Relaxed structures: P63/mmc Ru(0001) on Fm-3m K2O(111)

3 cells of Ru(0001) on 1 of K2O(111), with [01-10] along [10-1]; the film is strained by −4.2% and −4.2% in the plane and +2.0% along its normal. The learned potential PET-MAD placed the film on the substrate, for up to three pairs of terminations. DFT then relaxed up to 6 Å on each side of the interface, with the rest of the substrate held and the rest of the film rigid, and the same atoms of each slab alone.

The interface (K10O5Ru18), relaxed in r2SCAN+rVV10:
33
Lattice="4.477 0 0 -2.2385 3.8772 0 0 0 44.8" pbc="T T F"
K 2.24 1.284 7.213
O 0 2.579 8.259
K -2.235 3.873 9.166
K -0.002 2.581 10.991
O -2.236 3.875 11.905
K 2.239 1.292 12.801
K 0 0 14.629
O 2.239 1.292 15.543
K 0 2.585 16.457
K 2.239 1.292 18.285
O 0.001 2.585 19.117
K 0.001 0 20.021
K 0.005 2.583 21.896
O -2.233 3.875 22.6
K 2.244 1.292 23.778
Ru 0.009 0.003 26.923
Ru 0.009 2.587 26.944
Ru 2.247 1.295 26.978
Ru 0.748 1.286 29.067
Ru -1.487 2.582 29.067
Ru 0.752 3.87 29.068
Ru 2.245 1.291 31.238
Ru 0.006 2.583 31.237
Ru -2.232 3.875 31.231
Ru 0.751 1.287 33.437
Ru -1.488 2.58 33.437
Ru 0.751 3.872 33.437
Ru 2.243 1.288 35.616
Ru 0.004 2.581 35.616
Ru -2.234 3.873 35.616
Ru 0.752 1.289 37.733
Ru -1.487 2.581 37.733
Ru 0.752 3.873 37.733

The strained slab of P63/mmc Ru(0001) alone (Ru18), relaxed in r2SCAN+rVV10:
18
Lattice="4.477 0 0 -2.2385 3.8772 0 0 0 24" pbc="T T F"
Ru 0.013 0.009 6.596
Ru 2.251 1.302 6.596
Ru 0.013 2.594 6.596
Ru 0.752 1.29 8.71
Ru -1.486 2.582 8.71
Ru 0.752 3.875 8.71
Ru 0.008 0.001 10.882
Ru 2.247 1.294 10.882
Ru 0.008 2.586 10.882
Ru 2.992 0 13.082
Ru 0.754 1.292 13.082
Ru -1.485 2.585 13.082
Ru 0.007 0.001 15.261
Ru 2.246 1.294 15.261
Ru 0.007 2.586 15.261
Ru 2.994 0.001 17.377
Ru 0.755 1.294 17.377
Ru -1.484 2.586 17.377
